Relaxed surfaces of Y3PtTe3Rh3SbLa (R3m)

Miller indices refer to the conventional cell with roughly a = 4.6 Å, c = 45.4 Å. A slab's termination, or an adsorbate's site, needn't be the most stable one. Unless it was free, the lattice is the bulk crystal's, which may come from another functional.

A (0001) slab (1 La, 1 Pt, 3 Rh, 1 Sb, 3 Te and 3 Y atoms), relaxed in r2SCAN+rVV10 with the first 5 atoms held:
12
Lattice="4.6104 0 0 -2.3052 3.9927 0 0 0 28.9228" pbc="T T F"
Rh 2.305 1.331 12.417
Y 0 0 13.354
Te 2.305 1.331 15.213
Rh 0 0 16.153
Y 0 2.662 17.065
Te 0 0 7.925
Rh 0 2.662 8.728
Y 2.305 1.331 9.606
Te 0 2.662 11.48
Sb 0 0 18.926
Pt 0 2.662 19.899
La 2.305 1.331 21.088

A (11-20) slab (5 La, 5 Pt, 15 Rh, 5 Sb, 15 Te and 15 Y atoms), relaxed in r2SCAN+rVV10:
60
Lattice="7.9854 0 0 2.6618 15.4127 0 0 0 24.8608" pbc="T T F"
Sb 5.28 1.898 7.561
La 2.636 4.035 7.707
Te 7.935 6.201 7.74
Te 2.644 9.823 7.772
Te 5.317 13.551 7.762
Y 5.295 7.962 7.932
Y 7.976 11.694 7.926
Y 2.649 15.334 7.87
Pt 7.909 2.636 7.984
Rh 2.687 6.854 8.088
Rh 5.375 10.712 8.116
Rh 8.055 14.454 8.072
Pt 3.963 2.886 10.038
La 6.715 4.038 10.031
Y 4.048 0.059 10.082
Sb 1.402 1.887 10.094
Te 4.03 6.034 10.145
Y 9.33 7.941 10.102
Y 4.006 11.699 10.122
Rh 6.582 7.048 10.162
Te 6.692 9.796 10.173
Rh 9.26 10.788 10.171
Te 9.356 13.537 10.167
Rh 3.951 14.574 10.154
Y 7.979 0.054 12.43
Sb 5.323 1.951 12.43
Pt 8.001 2.769 12.43
La 2.663 4.025 12.43
Te 7.985 6.129 12.43
Rh 2.673 6.975 12.43
Y 5.284 7.962 12.43
Te 2.664 9.817 12.43
Rh 5.329 10.758 12.43
Y 7.961 11.725 12.43
Te 5.342 13.59 12.43
Rh 7.997 14.551 12.43
Te 4.03 6.034 14.715
Rh 6.582 7.048 14.699
Te 6.692 9.796 14.688
Rh 9.26 10.788 14.689
Y 4.006 11.699 14.739
Te 9.356 13.537 14.693
Rh 3.951 14.574 14.707
Y 4.048 0.059 14.779
Sb 1.402 1.887 14.766
Pt 3.963 2.886 14.822
La 6.715 4.038 14.83
Y 9.33 7.941 14.758
Rh 5.375 10.712 16.745
Rh 2.687 6.854 16.773
Rh 8.055 14.454 16.789
Pt 7.909 2.636 16.877
Y 5.295 7.962 16.929
Y 7.976 11.694 16.934
Y 2.649 15.334 16.991
Te 7.935 6.201 17.12
Te 2.644 9.823 17.089
Te 5.317 13.551 17.098
La 2.636 4.035 17.154
Sb 5.28 1.898 17.3

A (0001) slab (2 La, 2 Pt, 6 Rh, 2 Sb, 6 Te and 6 Y atoms), relaxed in r2SCAN+rVV10 with the first 12 atoms held:
24
Lattice="4.6104 0 0 0 7.9854 0 0 0 31.0527" pbc="T T F"
Rh 2.305 1.331 12.417
Rh 0 5.324 12.417
Y 0 0 13.354
Y 2.305 3.993 13.354
Te 2.305 1.331 15.213
Te 0 5.324 15.213
Rh 0 0 16.153
Rh 2.305 3.993 16.153
Y 0 2.662 17.065
Y 2.305 6.655 17.065
Sb 0 0 18.961
Sb 2.305 3.993 18.961
Te 0 7.883 7.771
Rh 0 2.462 8.948
Rh 2.305 6.789 8.871
Y 2.305 1.337 9.602
Y 0 5.284 9.58
Te 0 2.687 11.53
Te 2.305 6.628 11.497
Pt 0 2.704 19.829
Pt 2.305 6.605 19.841
La 0 5.342 21.142
La 2.305 1.322 21.153
Te 0 2.658 22.858

A (1 0 -1 16) slab (5 La, 5 Pt, 15 Rh, 5 Sb, 15 Te and 15 Y atoms), relaxed in r2SCAN+rVV10 with the first 12 atoms held:
60
Lattice="4.6104 0 0 0 26.2869 0 0 0 25.448" pbc="T T F"
Te 0 10.078 12.502
Rh 2.305 11.665 12.578
Y 0 13.297 12.594
Te 0 16.548 12.642
La 0 6.673 12.667
Rh 2.305 18.164 12.68
Y 0 19.791 12.701
Sb 0 3.261 12.841
Te 0 23.037 12.756
Rh 2.305 24.666 12.775
Y 0 26.279 12.817
Pt 2.305 4.827 12.946
Te 0 3.607 7.704
Te 0 10.077 7.863
La 0 0.131 7.967
Y 0 6.809 8.011
Te 0 16.571 7.96
Sb 0 23.029 8.037
Y 0 13.355 8.079
Rh 2.305 5.228 8.244
Rh 2.305 11.801 8.228
Y 0 19.849 8.173
Rh 2.305 18.268 8.343
Pt 2.305 24.709 8.343
Te 2.305 6.93 10.208
Y 2.305 10.113 10.21
La 2.305 3.47 10.276
Rh 0 8.372 10.27
Te 2.305 13.378 10.315
Y 2.305 16.594 10.319
Rh 0 14.872 10.353
Te 2.305 19.847 10.428
Rh 0 21.362 10.434
Sb 2.305 0.047 10.485
Y 2.305 23.044 10.45
Pt 0 1.545 10.561
Te 2.305 13.34 14.795
Y 2.305 16.518 14.986
Te 2.305 19.808 14.964
Rh 0 21.318 14.999
Te 2.305 0.016 15.08
Rh 0 1.542 15.092
La 2.305 10.024 15.071
Rh 0 14.733 15.065
Y 2.305 23.028 15.077
Y 2.305 3.232 15.203
Sb 2.305 6.564 15.178
Pt 0 8.093 15.317
Rh 2.305 18.171 17.003
Rh 2.305 24.669 17.118
Rh 2.305 4.908 17.215
Y 0 19.731 17.198
La 0 13.083 17.305
Te 0 16.478 17.337
Y 0 26.216 17.311
Te 0 22.949 17.433
Te 0 3.151 17.55
Y 0 6.425 17.451
Sb 0 9.72 17.684
Pt 2.305 11.019 17.66

A (01-18) slab (8 La, 8 Pt, 24 Rh, 8 Sb, 24 Te and 24 Y atoms), relaxed in r2SCAN+rVV10 with the first 40 atoms held:
96
Lattice="9.2208 0 0 0 18.7327 0 0 0 28.7803" pbc="T T F"
Sb 2.305 7.423 12.635
Sb 6.916 7.423 12.635
Y 0 0.54 12.733
Y 4.61 0.54 12.733
Te 2.305 2.826 12.694
Te 6.916 2.826 12.694
Y 0 5.106 12.652
Y 4.61 5.106 12.652
La 0 9.941 12.757
La 4.61 9.941 12.757
Y 0 14.698 12.808
Y 4.61 14.698 12.808
Te 2.305 16.991 12.774
Te 6.916 16.991 12.774
Te 2.305 12.45 12.872
Te 6.916 12.45 12.872
Pt 0 7.352 14.203
Pt 4.61 7.352 14.203
Rh 0 2.842 14.323
Rh 4.61 2.842 14.323
Rh 0 16.989 14.39
Rh 4.61 16.989 14.39
Rh 0 12.409 14.461
Rh 4.61 12.409 14.461
Y 2.305 2.836 15.937
Y 6.916 2.836 15.937
Sb 0 5.153 15.92
Sb 4.61 5.153 15.92
Te 0 0.556 15.979
Te 4.61 0.556 15.979
La 2.305 7.672 16.042
La 6.916 7.672 16.042
Y 2.305 17.003 16.018
Y 6.916 17.003 16.018
Y 2.305 12.429 16.093
Y 6.916 12.429 16.093
Te 0 14.721 16.059
Te 4.61 14.721 16.059
Te 0 10.181 16.157
Te 4.61 10.181 16.157
Rh 0 2.864 8.325
Rh 0 16.871 8.362
Rh 4.61 16.937 8.382
Sb 0 9.812 9.313
Sb 4.61 9.799 9.308
Te 0 0.506 9.438
Te 4.61 5.135 9.39
Te 0 5.24 9.384
Y 2.307 7.443 9.408
Y 6.914 7.443 9.408
La 2.304 12.248 9.429
La 6.917 12.248 9.429
Te 4.61 0.601 9.457
Y 2.31 2.824 9.497
Y 6.911 2.824 9.497
Te 4.61 14.597 9.546
Te 0 14.567 9.563
Y 2.309 16.932 9.583
Y 6.912 16.932 9.583
Pt 2.307 9.659 10.949
Pt 6.914 9.659 10.949
Rh 2.298 5.199 11.061
Rh 6.923 5.199 11.061
Rh 2.289 0.571 11.159
Rh 6.932 0.571 11.159
Rh 2.31 14.541 11.184
Rh 6.911 14.541 11.184
Pt 2.307 5.072 17.497
Pt 6.914 5.072 17.497
Rh 2.302 0.591 17.593
Rh 6.919 0.591 17.593
Rh 2.278 14.736 17.624
Rh 6.943 14.736 17.624
Rh 2.251 10.163 17.678
Rh 6.969 10.163 17.678
Y 0 0.54 19.201
Y 4.61 0.546 19.205
Y 4.61 14.698 19.235
Sb 2.305 2.903 19.253
Sb 6.915 2.903 19.253
La 0 5.524 19.334
La 4.61 5.53 19.334
Y 0 10.205 19.334
Y 4.61 10.155 19.325
Y 0 14.681 19.278
Te 2.307 16.997 19.293
Te 6.914 16.997 19.293
Te 2.235 12.429 19.378
Te 6.986 12.429 19.378
Te 2.28 8.014 19.519
Te 6.94 8.014 19.519
Pt 0 3.021 20.434
Pt 4.61 3.034 20.435
Rh 4.61 12.367 20.497
Rh 0 16.963 20.473
Rh 4.61 17.01 20.48
